Relaxed point defects in Ti3Lu4O12 (P-1)

Each is one defect in a periodic cell, named by the atoms that it adds and removes. Nearby atoms may have rearranged, and its site needn't be the most stable one. Unless it was free, the lattice is the bulk crystal's, which may come from another functional.

One O vacancy (Lu20O59Ti15, charge +2), loosely relaxed in r2SCAN:
94
Lattice="-0.1399 -7.5922 5.9006 7.8811 -4.9863 -5.8642 10.9544 -1.1619 5.8437" pbc="T T T"
O 8.616 -5.069 -3.226
Ti 10.322 -5.861 -3.032
O 10.091 -7.623 -2.584
O 6.211 -6.056 -2.587
O 12.13 -5.901 -2.539
O 8.429 -9.362 -1.502
Lu 13.699 -5.127 -1.17
Lu 7.594 -5.125 -1.141
O 9.746 -5.772 -0.831
Ti 9.319 -7.741 -0.617
Ti 2.41 -2.049 -0.626
O 13.638 -7.251 -0.508
O 7.521 -7.237 -0.48
O 11.157 -8.761 -0.428
O 4.425 -2.562 -0.394
O 12.045 -5.183 0.444
O 2.425 -3.726 0.447
O 8.417 -3.678 0.393
O 7.057 -11.465 0.533
Ti 11.462 -10.448 0.466
O 6.038 -5.199 0.537
Ti 10.403 -4.269 0.575
Ti 4.404 -4.217 0.569
O 15.812 -7.208 1.026
O 3.759 -7.399 1.11
O 2.913 -1.06 1.064
O 9.649 -7.637 1.195
Lu 6.003 -7.325 1.198
Lu 12.023 -7.291 1.17
Lu 18.061 -7.217 1.162
O 11.452 -3.075 1.747
O 6.368 -9.36 1.829
O 12.543 -9.28 1.754
O 5.501 -3.065 1.817
O 10.361 -10.747 1.897
Lu 13.336 -4.193 2.139
Lu 8.199 -10.475 2.219
Lu 14.302 -10.521 2.206
Lu 1.369 -4.386 2.212
Lu 7.36 -4.278 2.188
O 9.685 -4.951 2.324
O 15.69 -4.814 2.346
O 3.7 -4.969 2.392
O 13.522 -6.396 2.522
O 7.507 -6.48 2.59
Ti 3.375 -6.84 2.896
Ti 15.372 -6.661 2.877
Ti 9.321 -6.882 3.034
O 11.178 -7.278 3.285
O 5.149 -7.306 3.372
O 8.143 -2.59 3.55
Lu 11.323 -9.473 3.604
O 2.997 -8.962 3.585
O 15.026 -8.876 3.592
O 8.998 -8.841 3.639
Lu 5.306 -9.495 3.742
Lu 17.306 -9.409 3.73
Lu 4.498 -3.225 3.727
Lu 10.414 -3.196 3.678
O 7.162 -10.698 4.07
O 13.152 -10.692 4.068
O 6.296 -4.427 4.114
O 12.282 -4.375 4.063
Lu 0.648 -6.546 4.667
Lu 6.698 -6.459 4.737
Lu 12.678 -6.412 4.693
O 14.924 -6.307 4.741
O 15.85 -12.657 4.781
O 2.848 -6.374 4.843
O 8.937 -6.388 4.808
O 10.307 -10.332 5.329
Ti 8.277 -9.566 5.339
Ti 14.247 -9.519 5.251
O 12.603 -8.546 5.328
Ti 7.432 -3.232 5.311
O 11.752 -2.213 5.343
O 6.63 -8.596 5.41
O 16.274 -10.067 5.485
O 9.46 -3.79 5.495
O 14.284 -11.211 6.282
O 7.458 -4.907 6.308
Ti 16.277 -11.699 6.425
O 5.13 -6.503 6.385
O 11.046 -6.462 6.37
Ti 9.443 -5.45 6.47
O 8.816 -8.655 6.919
Lu 11.037 -8.626 6.973
Lu 5.034 -8.623 7.058
O 10.524 -4.299 7.712
O 8.729 -6.191 8.251
O 6.533 -7.781 8.449
O 12.462 -7.724 8.412
Ti 8.36 -8.121 8.815
O 10.173 -8.603 9.151

One Lu vacancy (Lu19O60Ti15, charge -3), relaxed in r2SCAN:
94
Lattice="-0.1399 -7.5922 5.9006 7.8811 -4.9863 -5.8642 10.9544 -1.1619 5.8437" pbc="T T T"
O 8.638 -5.501 -3.283
Ti 10.415 -5.32 -2.979
O 12.162 -6.071 -2.602
O 6.197 -6.02 -2.536
O 10.039 -7.833 -2.191
O 8.101 -9.511 -1.739
Lu 7.771 -5.163 -1.238
Lu 13.634 -5.114 -1.204
O 10.01 -5.067 -1.116
Ti 9.288 -8.37 -0.503
O 7.656 -7.304 -0.493
O 13.639 -7.232 -0.512
O 4.438 -2.598 -0.463
Ti 2.46 -2.002 -0.524
O 11.382 -8.846 -0.338
O 8.449 -3.683 0.391
O 9.354 -10.01 0.467
O 6.086 -5.216 0.482
O 12.072 -5.162 0.513
O 2.393 -3.634 0.471
Ti 11.27 -10.48 0.59
Ti 4.446 -4.27 0.571
Ti 10.424 -4.166 0.601
O 2.979 -0.966 0.975
O 3.785 -7.415 1.1
O 9.795 -7.335 1.1
O 15.742 -7.288 1.09
Lu 6.038 -7.353 1.151
Lu 12.022 -7.281 1.168
Lu 18.04 -7.195 1.172
O 6.265 -9.384 1.73
O 12.409 -9.302 1.842
O 5.545 -3.07 1.774
Lu 14.212 -10.523 2.175
Lu 1.381 -4.343 2.248
Lu 7.401 -4.266 2.155
Lu 13.379 -4.218 2.172
O 3.721 -4.935 2.293
O 9.708 -4.796 2.321
O 15.651 -4.841 2.333
O 10.759 -11.201 2.413
O 7.526 -6.455 2.551
O 13.5 -6.403 2.572
Ti 15.311 -6.876 2.917
Ti 3.337 -7.02 3
Ti 9.32 -6.992 2.97
O 5.2 -7.335 3.317
O 11.185 -7.222 3.31
O 3.024 -8.903 3.542
O 14.981 -8.775 3.476
O 8.119 -2.556 3.521
Lu 5.439 -9.59 3.681
Lu 11.309 -9.436 3.723
Lu 17.316 -9.4 3.69
O 9.05 -8.71 3.663
Lu 4.415 -3.24 3.673
Lu 10.45 -3.138 3.685
O 7.22 -10.714 4.131
O 13.163 -10.652 4.098
O 6.308 -4.4 4.072
O 12.296 -4.34 4.062
O 15.686 -12.639 4.726
Lu 6.664 -6.436 4.716
Lu 12.638 -6.367 4.734
O 2.952 -6.443 4.777
O 14.861 -6.372 4.816
O 8.906 -6.298 4.785
Lu 0.654 -6.494 4.854
Ti 8.265 -9.606 5.239
Ti 14.274 -9.516 5.33
Ti 7.396 -3.214 5.268
O 16.206 -10.036 5.377
O 6.644 -8.562 5.365
O 12.605 -8.503 5.368
O 11.747 -2.209 5.36
O 10.285 -10.096 5.48
O 9.403 -3.738 5.46
O 17.76 -12.789 6.242
O 14.232 -11.17 6.298
O 7.385 -4.875 6.292
O 5.074 -6.474 6.356
O 11.022 -6.439 6.371
Ti 9.381 -5.429 6.432
Ti 16.288 -11.733 6.496
Lu 5.042 -8.631 7.005
O 8.736 -8.644 6.97
Lu 10.972 -8.554 7.04
O 10.484 -4.3 7.644
O 11.405 -10.58 7.675
O 8.649 -6.144 8.195
O 6.464 -7.733 8.406
O 12.484 -7.697 8.442
Ti 8.317 -8.107 8.814
O 10.143 -8.532 9.197

One Lu vacancy (Lu19O60Ti15, charge -2, atomic moments summing to 0.9 μB), loosely relaxed in r2SCAN:
94
Lattice="-0.1399 -7.5922 5.9006 7.8811 -4.9863 -5.8642 10.9544 -1.1619 5.8437" pbc="T T T"
O 8.618 -5.469 -3.302
Ti 10.403 -5.324 -2.978
O 12.167 -6.06 -2.585
O 6.189 -6.025 -2.533
O 10.035 -7.814 -2.188
O 8.107 -9.511 -1.744
Lu 7.763 -5.174 -1.233
Lu 13.612 -5.133 -1.182
O 9.998 -5.065 -1.118
Ti 9.289 -8.375 -0.502
O 7.653 -7.311 -0.489
O 13.646 -7.233 -0.505
O 4.441 -2.578 -0.451
Ti 2.458 -1.995 -0.507
O 11.375 -8.859 -0.341
O 8.436 -3.671 0.379
O 9.342 -10.031 0.461
O 6.088 -5.215 0.484
O 12.066 -5.163 0.505
O 2.387 -3.623 0.463
Ti 11.267 -10.495 0.589
Ti 4.449 -4.264 0.579
Ti 10.414 -4.161 0.592
O 2.983 -0.977 0.999
O 3.773 -7.425 1.118
O 9.792 -7.34 1.096
O 15.74 -7.295 1.099
Lu 6.042 -7.335 1.159
Lu 12.02 -7.289 1.167
Lu 18.027 -7.222 1.181
O 6.293 -9.391 1.729
O 12.41 -9.309 1.839
O 5.555 -3.066 1.784
Lu 14.207 -10.521 2.175
Lu 1.392 -4.331 2.246
Lu 7.406 -4.258 2.158
Lu 13.361 -4.224 2.175
O 3.724 -4.911 2.278
O 9.706 -4.79 2.31
O 15.631 -4.801 2.331
O 10.758 -11.207 2.413
O 7.526 -6.448 2.556
O 13.498 -6.399 2.572
Ti 15.298 -6.903 2.927
Ti 3.342 -7.06 3.002
Ti 9.319 -6.995 2.96
O 5.209 -7.351 3.322
O 11.183 -7.223 3.307
O 3.019 -8.903 3.534
O 14.967 -8.775 3.472
O 8.131 -2.542 3.527
O 9.047 -8.721 3.635
Lu 5.434 -9.589 3.695
Lu 11.302 -9.439 3.711
Lu 17.328 -9.407 3.696
Lu 4.415 -3.242 3.679
Lu 10.453 -3.143 3.68
O 7.22 -10.725 4.096
O 13.168 -10.654 4.109
O 6.316 -4.4 4.079
O 12.292 -4.328 4.065
Lu 6.667 -6.438 4.723
Lu 12.631 -6.354 4.73
O 15.773 -12.653 4.802
Lu 0.695 -6.495 4.813
O 2.97 -6.467 4.789
O 14.857 -6.374 4.822
O 8.912 -6.314 4.79
Ti 8.255 -9.63 5.181
Ti 14.256 -9.492 5.315
Ti 7.398 -3.222 5.271
O 16.185 -9.999 5.388
O 6.667 -8.577 5.379
O 12.605 -8.494 5.363
O 11.741 -2.193 5.373
O 10.276 -10.082 5.478
O 9.407 -3.745 5.455
O 17.647 -12.795 6.131
O 14.226 -11.171 6.288
O 7.397 -4.885 6.3
O 5.09 -6.492 6.378
O 11.031 -6.436 6.376
Ti 9.385 -5.431 6.422
Ti 16.201 -11.647 6.535
Lu 5.049 -8.633 7.036
O 8.753 -8.631 6.968
Lu 11.012 -8.554 7.029
O 10.481 -4.297 7.647
O 11.404 -10.58 7.667
O 8.658 -6.16 8.204
O 6.499 -7.726 8.49
O 12.495 -7.689 8.454
Ti 8.372 -8.124 8.7
O 10.16 -8.528 9.187

One Ti vacancy (Lu20O60Ti14, charge -4), loosely relaxed in r2SCAN:
94
Lattice="-0.1399 -7.5922 5.9006 7.8811 -4.9863 -5.8642 10.9544 -1.1619 5.8437" pbc="T T T"
O 8.59 -5.261 -3.361
Ti 10.425 -5.445 -2.961
O 6.192 -6.083 -2.556
O 12.2 -6.04 -2.568
O 10.027 -7.68 -2.281
O 7.103 -3.356 -1.984
O 8.156 -9.481 -1.759
Lu 7.74 -5.149 -1.17
O 10.016 -5.104 -1.19
Lu 13.649 -5.102 -1.152
Ti 9.303 -8.258 -0.563
O 7.635 -7.323 -0.494
O 13.642 -7.244 -0.502
Ti 2.459 -2.023 -0.511
O 11.355 -8.852 -0.399
O 4.388 -2.627 -0.448
O 8.513 -3.937 0.426
O 9.305 -9.934 0.45
O 6.052 -5.236 0.502
O 12.088 -5.161 0.505
Ti 10.358 -4.129 0.52
O 2.375 -3.655 0.456
O 6.951 -11.529 0.57
Ti 11.301 -10.482 0.567
Ti 4.442 -4.268 0.595
O 9.84 -7.185 0.947
O 2.992 -1.028 1.019
O 3.782 -7.386 1.09
Lu 12.036 -7.265 1.145
O 15.752 -7.317 1.091
Lu 6.029 -7.342 1.172
Lu 18.01 -7.246 1.151
O 6.388 -9.353 1.82
O 12.374 -9.302 1.834
O 5.555 -3.078 1.774
Lu 13.311 -4.214 2.146
Lu 14.217 -10.511 2.204
Lu 1.379 -4.349 2.222
Lu 7.435 -4.269 2.164
Lu 8.201 -10.544 2.265
O 3.688 -4.876 2.302
O 15.626 -4.853 2.303
O 10.584 -11.195 2.385
O 9.717 -4.849 2.48
O 7.527 -6.455 2.553
O 13.511 -6.417 2.56
Ti 9.357 -6.921 2.903
Ti 15.363 -6.701 2.898
Ti 3.336 -7.058 2.961
O 9.157 -8.754 3.106
O 5.17 -7.237 3.272
O 11.207 -7.207 3.307
O 3.028 -8.891 3.532
O 14.978 -8.843 3.559
O 8.114 -2.562 3.558
Lu 11.249 -9.415 3.713
Lu 17.29 -9.418 3.686
Lu 4.455 -3.225 3.666
Lu 10.445 -3.168 3.705
Lu 5.426 -9.53 3.787
O 13.141 -10.658 4.104
O 6.301 -4.418 4.098
O 12.317 -4.336 4.078
Lu 6.701 -6.518 4.726
Lu 12.648 -6.369 4.72
Lu 0.679 -6.502 4.781
O 2.927 -6.454 4.808
O 8.93 -6.437 4.814
O 14.874 -6.352 4.785
O 15.725 -12.689 4.922
Ti 14.236 -9.474 5.272
O 6.407 -8.501 5.339
Ti 7.384 -3.257 5.273
O 16.26 -10.061 5.448
O 12.621 -8.48 5.361
O 11.75 -2.208 5.387
O 10.461 -10.164 5.5
O 9.399 -3.812 5.468
O 14.231 -11.117 6.326
O 7.389 -4.936 6.291
Ti 16.225 -11.723 6.424
O 11.046 -6.452 6.383
O 5.04 -6.446 6.427
Ti 9.376 -5.496 6.428
Lu 5.109 -8.633 6.995
Lu 10.961 -8.604 7.028
O 8.799 -8.57 7.1
O 11.385 -10.585 7.749
O 10.498 -4.3 7.654
O 8.655 -6.122 8.233
O 12.48 -7.694 8.437
O 6.489 -7.706 8.486
Ti 8.354 -8.155 8.729
O 10.153 -8.54 9.283

One Ti vacancy (Lu20O60Ti14, charge -3, atomic moments summing to 0.9 μB), loosely relaxed in r2SCAN:
94
Lattice="-0.1399 -7.5922 5.9006 7.8811 -4.9863 -5.8642 10.9544 -1.1619 5.8437" pbc="T T T"
O 8.567 -5.216 -3.332
Ti 10.422 -5.441 -2.962
O 12.194 -6.035 -2.567
O 6.202 -6.064 -2.543
O 10.022 -7.675 -2.279
O 7.129 -3.296 -1.872
O 8.159 -9.48 -1.754
Lu 7.749 -5.187 -1.151
O 10.011 -5.109 -1.178
Lu 13.66 -5.105 -1.156
Ti 9.306 -8.266 -0.565
O 7.639 -7.324 -0.487
O 13.645 -7.248 -0.504
Ti 2.444 -2.029 -0.513
O 11.35 -8.861 -0.402
O 4.381 -2.621 -0.437
O 8.503 -3.916 0.424
O 9.307 -9.943 0.46
O 6.054 -5.236 0.506
O 12.092 -5.163 0.499
Ti 10.397 -4.13 0.508
O 2.372 -3.661 0.452
O 6.958 -11.525 0.579
Ti 11.304 -10.494 0.56
Ti 4.433 -4.271 0.594
O 9.84 -7.199 0.95
O 2.969 -1.036 1.035
O 3.782 -7.39 1.093
Lu 12.043 -7.276 1.141
O 15.76 -7.315 1.093
Lu 18.014 -7.245 1.149
Lu 6.032 -7.347 1.18
O 6.389 -9.364 1.849
O 12.38 -9.314 1.825
O 5.547 -3.078 1.777
Lu 13.316 -4.214 2.148
Lu 14.224 -10.516 2.2
Lu 1.375 -4.346 2.221
Lu 7.403 -4.257 2.174
Lu 8.21 -10.53 2.255
O 3.685 -4.881 2.303
O 15.649 -4.853 2.329
O 10.59 -11.201 2.387
O 9.701 -4.821 2.402
O 7.528 -6.446 2.549
O 13.516 -6.417 2.556
Ti 9.352 -6.944 2.892
Ti 15.361 -6.71 2.904
Ti 3.329 -7.047 2.953
O 9.159 -8.764 3.112
O 5.167 -7.241 3.282
O 11.201 -7.201 3.297
O 3.027 -8.891 3.53
O 14.987 -8.844 3.561
O 8.113 -2.565 3.556
Lu 11.266 -9.416 3.708
Lu 17.29 -9.419 3.687
Lu 4.448 -3.228 3.669
Lu 10.437 -3.161 3.693
Lu 5.365 -9.497 3.776
O 13.15 -10.66 4.105
O 6.3 -4.422 4.092
O 12.307 -4.336 4.073
Lu 6.709 -6.505 4.718
Lu 12.643 -6.371 4.718
Lu 0.675 -6.506 4.778
O 2.923 -6.46 4.81
O 8.934 -6.424 4.793
O 14.873 -6.354 4.786
O 15.738 -12.689 4.914
Ti 14.241 -9.479 5.272
O 6.41 -8.522 5.336
Ti 7.392 -3.252 5.277
O 12.621 -8.485 5.356
O 11.745 -2.21 5.384
O 10.448 -10.167 5.489
O 16.271 -10.062 5.46
O 9.404 -3.81 5.461
O 14.244 -11.126 6.329
O 7.391 -4.934 6.284
Ti 16.227 -11.729 6.418
O 5.051 -6.466 6.41
O 11.044 -6.451 6.379
Ti 9.382 -5.494 6.422
Lu 5.085 -8.638 7.016
Lu 10.959 -8.6 7.024
O 8.796 -8.566 7.088
O 11.395 -10.586 7.735
O 10.496 -4.297 7.656
O 8.656 -6.121 8.229
O 12.477 -7.693 8.434
O 6.489 -7.712 8.483
Ti 8.356 -8.15 8.718
O 10.156 -8.548 9.272

One interstitial O atom (Lu20O61Ti15, charge -2), loosely relaxed in r2SCAN:
96
Lattice="-0.1399 -7.5922 5.9006 7.8811 -4.9863 -5.8642 10.9544 -1.1619 5.8437" pbc="T T T"
O 8.564 -5.113 -3.382
Ti 10.35 -5.669 -2.981
O 10.096 -7.498 -2.597
O 6.214 -5.996 -2.593
O 12.224 -5.956 -2.596
O 7.282 -3.123 -1.793
O 8.264 -9.406 -1.704
Lu 7.74 -5.129 -1.211
Lu 13.697 -5.078 -1.206
O 9.98 -5.014 -1.241
O 7.641 -7.215 -0.617
Ti 2.454 -2.025 -0.576
O 13.627 -7.21 -0.522
O 4.472 -2.625 -0.392
O 11.144 -8.705 -0.336
Ti 9.185 -8.337 -0.249
O 9.374 -10.215 0.37
O 2.436 -3.713 0.428
O 8.429 -3.717 0.415
O 6.944 -11.509 0.489
O 6.068 -5.215 0.498
O 12.183 -5.091 0.456
Ti 11.334 -10.489 0.633
Ti 10.426 -4.354 0.568
Ti 4.444 -4.272 0.554
O 10.006 -6.561 0.79
O 3.918 -7.321 1.025
O 15.759 -7.247 1.043
O 2.975 -0.976 0.952
Lu 12.086 -7.22 1.125
Lu 18.034 -7.199 1.124
Lu 6.22 -7.38 1.174
O 8.553 -8.265 1.51
O 6.27 -9.446 1.844
O 12.437 -9.283 1.767
O 5.489 -3.058 1.831
O 11.518 -3.053 1.821
Lu 14.245 -10.485 2.189
Lu 8.257 -10.43 2.206
Lu 1.359 -4.299 2.189
Lu 7.339 -4.168 2.208
Lu 13.368 -4.171 2.175
O 10.657 -11.093 2.327
O 3.726 -4.919 2.378
O 15.643 -4.854 2.362
O 9.658 -4.808 2.441
Ti 9.329 -6.793 2.638
O 13.488 -6.395 2.566
O 7.48 -6.283 2.629
Ti 3.46 -6.763 2.925
Ti 15.359 -6.708 2.901
O 11.084 -7.314 3.198
O 5.237 -7.34 3.303
O 15.048 -8.815 3.541
O 3.04 -8.968 3.623
O 8.11 -2.57 3.59
Lu 11.318 -9.5 3.736
Lu 17.34 -9.357 3.658
Lu 4.4 -3.16 3.727
Lu 10.431 -3.125 3.683
Lu 5.314 -9.512 3.753
O 9.061 -8.973 3.798
O 13.209 -10.642 4.088
O 6.238 -4.389 4.146
O 12.267 -4.361 4.075
Lu 0.769 -6.534 4.678
O 3.062 -6.372 4.704
Lu 6.708 -6.442 4.731
Lu 12.613 -6.397 4.679
O 15.775 -12.637 4.763
O 8.942 -6.362 4.767
O 14.876 -6.343 4.753
Ti 14.346 -9.442 5.305
Ti 7.394 -3.215 5.276
O 11.754 -2.195 5.334
O 16.359 -10.078 5.419
Ti 8.299 -9.599 5.359
O 6.635 -8.574 5.41
O 12.649 -8.505 5.36
O 10.363 -10.217 5.537
O 9.431 -3.776 5.454
O 14.31 -11.113 6.32
Ti 9.404 -5.464 6.32
O 7.434 -4.907 6.303
Ti 16.269 -11.716 6.415
O 5.086 -6.48 6.387
O 11.055 -6.462 6.372
Lu 5.047 -8.612 7.044
O 8.794 -8.621 6.969
Lu 11.043 -8.628 7.015
O 10.524 -4.262 7.641
O 8.711 -6.155 8.236
O 6.539 -7.71 8.403
O 12.542 -7.712 8.387
Ti 8.388 -7.973 8.77
O 10.169 -8.526 9.171

One interstitial Lu atom (Lu21O60Ti15, charge +3), loosely relaxed in r2SCAN:
96
Lattice="-0.1399 -7.5922 5.9006 7.8811 -4.9863 -5.8642 10.9544 -1.1619 5.8437" pbc="T T T"
O 8.503 -5.171 -3.252
Ti 10.231 -5.77 -2.828
O 12.145 -5.959 -2.594
O 6.193 -5.974 -2.534
O 9.995 -7.588 -2.324
O 8.176 -9.429 -1.764
Lu 13.66 -5.119 -1.175
Lu 7.617 -5.121 -1.1
O 9.844 -5.182 -1.006
O 13.68 -7.264 -0.571
Ti 2.296 -2.088 -0.577
O 11.297 -8.816 -0.454
Ti 9.29 -8.251 -0.514
O 7.656 -7.251 -0.448
O 4.302 -2.487 -0.406
O 9.295 -9.915 0.404
O 2.35 -3.719 0.383
O 6.955 -11.519 0.544
O 12.063 -5.171 0.454
O 8.374 -3.551 0.543
Ti 11.291 -10.468 0.561
O 6.06 -5.227 0.585
Ti 4.361 -4.243 0.564
Ti 10.411 -4.245 0.566
O 9.833 -7.328 1.066
Lu 12.064 -7.3 1.117
O 15.749 -7.338 1.078
Lu 18 -7.213 1.138
O 3.75 -7.46 1.169
Lu 5.982 -7.382 1.19
O 2.642 -1.194 1.153
Lu 7.372 -1.917 1.603
O 12.451 -9.31 1.748
O 11.458 -3.042 1.741
O 5.54 -2.94 1.734
O 6.423 -9.393 1.843
Lu 8.308 -10.622 2.144
Lu 13.347 -4.235 2.138
O 10.61 -11.164 2.245
Lu 14.233 -10.475 2.152
Lu 7.407 -4.651 2.241
Lu 1.395 -4.342 2.202
O 9.677 -4.964 2.323
O 3.709 -4.819 2.264
O 15.682 -4.76 2.319
O 13.521 -6.394 2.543
O 7.54 -6.706 2.605
Ti 9.445 -6.869 2.934
Ti 15.299 -6.945 2.916
Ti 3.314 -7.156 3.029
O 11.228 -7.321 3.283
O 9.118 -8.879 3.44
O 5.167 -7.401 3.398
O 2.951 -8.949 3.51
O 14.996 -8.765 3.498
O 8.108 -2.714 3.474
Lu 11.409 -9.52 3.646
Lu 10.412 -3.145 3.645
Lu 17.376 -9.293 3.743
Lu 4.481 -3.245 3.659
Lu 5.372 -9.591 3.778
O 12.228 -4.373 4.033
O 7.317 -10.662 4.099
O 13.23 -10.678 4.063
O 6.284 -4.509 4.07
O 8.97 -6.367 4.731
Lu 12.659 -6.412 4.694
Lu 0.712 -6.476 4.758
Lu 6.69 -6.541 4.775
O 14.899 -6.358 4.82
O 15.804 -12.627 4.874
O 2.934 -6.583 4.901
Ti 8.506 -9.492 5.079
Ti 14.285 -9.531 5.339
Ti 7.399 -3.309 5.276
O 11.666 -2.194 5.278
O 10.293 -10.194 5.375
O 12.638 -8.541 5.356
O 9.41 -3.778 5.427
O 16.254 -10.012 5.451
O 6.66 -8.673 5.5
O 14.252 -11.186 6.286
O 7.456 -4.969 6.268
O 5.094 -6.482 6.389
O 11.057 -6.437 6.379
Ti 9.466 -5.41 6.392
Ti 16.289 -11.685 6.577
O 8.921 -8.443 6.774
Lu 11.103 -8.575 6.995
Lu 4.573 -8.47 7.002
O 10.514 -4.26 7.635
O 8.71 -5.981 8.307
O 6.638 -7.719 8.462
O 12.508 -7.682 8.476
Ti 8.543 -7.635 9.057
O 10.14 -8.503 9.164

One interstitial Lu atom (Lu21O60Ti15, charge +2, atomic moments summing to 0.9 μB), loosely relaxed in r2SCAN:
96
Lattice="-0.1399 -7.5922 5.9006 7.8811 -4.9863 -5.8642 10.9544 -1.1619 5.8437" pbc="T T T"
O 8.511 -5.174 -3.271
Ti 10.242 -5.761 -2.851
O 12.149 -5.958 -2.588
O 6.193 -5.976 -2.529
O 10 -7.582 -2.333
O 8.175 -9.443 -1.785
Lu 7.62 -5.129 -1.106
Lu 13.63 -5.11 -1.148
O 9.836 -5.197 -1.012
O 13.663 -7.277 -0.564
Ti 2.307 -2.076 -0.562
O 11.298 -8.835 -0.473
Ti 9.298 -8.258 -0.522
O 7.645 -7.27 -0.458
O 4.327 -2.494 -0.389
O 9.293 -9.929 0.387
O 2.348 -3.701 0.374
O 6.957 -11.512 0.529
O 12.051 -5.182 0.472
Ti 4.391 -4.23 0.548
Ti 11.295 -10.486 0.555
O 6.058 -5.229 0.559
Ti 10.397 -4.252 0.557
O 8.384 -3.513 0.552
O 9.83 -7.334 1.04
O 15.718 -7.396 1.129
Lu 12.054 -7.311 1.11
Lu 17.974 -7.202 1.139
O 2.701 -1.177 1.143
O 3.768 -7.442 1.16
Lu 5.995 -7.398 1.174
O 12.442 -9.317 1.739
O 11.441 -3.041 1.745
Lu 7.568 -1.765 1.717
O 6.401 -9.402 1.842
O 5.685 -2.9 1.768
Lu 8.29 -10.618 2.129
Lu 13.324 -4.242 2.144
O 10.599 -11.16 2.245
Lu 14.248 -10.457 2.153
O 3.731 -4.769 2.24
Lu 7.372 -4.608 2.228
Lu 1.412 -4.334 2.195
O 9.671 -4.968 2.297
O 15.66 -4.777 2.336
O 13.505 -6.4 2.55
O 7.529 -6.696 2.587
Ti 15.291 -6.938 2.916
Ti 9.429 -6.847 2.936
Ti 3.319 -7.179 3.03
O 11.217 -7.317 3.272
O 9.102 -8.88 3.428
O 5.167 -7.413 3.396
O 2.956 -8.962 3.513
O 14.985 -8.758 3.529
O 8.11 -2.848 3.502
Lu 11.394 -9.509 3.633
Lu 4.5 -3.23 3.649
Lu 17.373 -9.309 3.715
Lu 10.396 -3.165 3.662
Lu 5.387 -9.6 3.791
O 12.221 -4.367 4.037
O 7.282 -10.695 4.078
O 13.219 -10.656 4.073
O 6.236 -4.541 4.068
Lu 0.704 -6.489 4.734
Lu 12.646 -6.404 4.695
O 8.99 -6.29 4.687
Lu 6.708 -6.56 4.766
O 14.884 -6.348 4.827
O 2.929 -6.585 4.878
O 15.692 -12.825 5.068
Ti 8.51 -9.533 5.07
O 10.318 -10.246 5.341
Ti 14.271 -9.514 5.335
Ti 7.379 -3.332 5.268
O 11.675 -2.194 5.288
O 16.242 -10.07 5.421
O 12.625 -8.527 5.36
O 6.651 -8.687 5.533
O 9.407 -3.75 5.475
O 7.43 -4.984 6.228
O 14.217 -11.147 6.314
O 5.091 -6.492 6.385
O 11.062 -6.424 6.382
Ti 9.47 -5.402 6.422
O 8.975 -8.393 6.528
Ti 16.238 -11.718 6.576
Lu 11.092 -8.575 6.987
Lu 4.669 -8.503 7.02
O 10.559 -4.234 7.638
O 8.702 -5.921 8.22
O 12.519 -7.685 8.459
O 6.625 -7.628 8.537
O 10.108 -8.538 9.139
Ti 8.556 -7.515 9.263

One interstitial Ti atom (Lu20O60Ti16, charge +4), loosely relaxed in r2SCAN:
96
Lattice="-0.1399 -7.5922 5.9006 7.8811 -4.9863 -5.8642 10.9544 -1.1619 5.8437" pbc="T T T"
O 8.49 -5.175 -3.266
Ti 10.245 -5.719 -2.87
O 12.151 -5.956 -2.585
O 6.178 -6 -2.531
O 9.999 -7.554 -2.322
O 8.203 -9.42 -1.775
Lu 13.665 -5.148 -1.173
Lu 7.597 -5.131 -1.124
O 9.816 -5.104 -0.995
Ti 2.307 -2.083 -0.561
O 11.307 -8.816 -0.462
Ti 9.289 -8.248 -0.547
O 7.653 -7.257 -0.463
O 13.675 -7.266 -0.545
O 4.373 -2.539 -0.358
O 9.305 -9.906 0.409
O 2.34 -3.72 0.356
O 6.951 -11.518 0.525
O 12.059 -5.177 0.458
Ti 4.358 -4.284 0.5
Ti 11.282 -10.473 0.568
O 6.064 -5.209 0.566
Ti 10.443 -4.235 0.57
O 8.243 -3.391 0.579
O 9.818 -7.327 1.075
Lu 12.057 -7.319 1.131
O 15.741 -7.335 1.087
Lu 17.989 -7.208 1.129
O 3.756 -7.48 1.189
Lu 5.985 -7.383 1.186
O 2.698 -1.191 1.154
Ti 7.433 -1.919 1.637
O 6.412 -9.395 1.837
O 12.429 -9.333 1.768
O 5.787 -2.837 1.797
Lu 8.292 -10.616 2.136
Lu 13.373 -4.257 2.142
Lu 14.218 -10.526 2.163
O 3.761 -4.735 2.236
Lu 7.399 -4.608 2.213
Lu 1.414 -4.315 2.189
O 10.586 -11.185 2.27
O 9.654 -4.926 2.279
O 15.681 -4.756 2.313
O 7.525 -6.679 2.608
O 13.516 -6.414 2.555
Ti 15.28 -6.996 2.92
Ti 9.413 -6.912 2.899
Ti 3.32 -7.181 3.042
O 11.197 -7.331 3.293
O 8.121 -2.544 3.281
O 9.074 -8.875 3.435
O 5.176 -7.415 3.415
O 2.985 -8.979 3.549
O 14.99 -8.803 3.477
Lu 10.451 -3.144 3.628
Lu 11.38 -9.539 3.672
Lu 17.367 -9.336 3.719
Lu 4.501 -3.212 3.662
Lu 5.353 -9.609 3.764
O 12.232 -4.373 4.022
O 7.299 -10.658 4.099
O 13.218 -10.708 4.065
O 6.345 -4.464 4.067
Lu 12.622 -6.425 4.695
O 15.787 -12.653 4.835
Lu 0.733 -6.469 4.769
Lu 6.675 -6.518 4.772
O 8.939 -6.418 4.782
O 14.863 -6.436 4.839
O 2.945 -6.581 4.903
Ti 8.421 -9.484 5.088
Ti 14.276 -9.545 5.345
Ti 7.391 -3.308 5.33
O 11.682 -2.207 5.3
O 10.235 -10.122 5.434
O 16.25 -10.019 5.444
O 12.633 -8.561 5.365
O 9.345 -3.76 5.352
O 6.697 -8.671 5.597
O 14.253 -11.2 6.276
O 7.424 -4.937 6.297
O 5.094 -6.487 6.39
O 11.038 -6.448 6.386
Ti 9.443 -5.425 6.378
Ti 16.281 -11.692 6.553
Lu 11.105 -8.566 7.024
Lu 4.672 -8.492 7.022
O 8.842 -8.53 6.993
O 11.372 -10.624 7.636
O 10.489 -4.264 7.596
O 8.698 -6.044 8.276
O 6.629 -7.863 8.368
O 12.548 -7.659 8.471
Ti 8.566 -7.727 9.018
O 10.207 -8.496 9.2
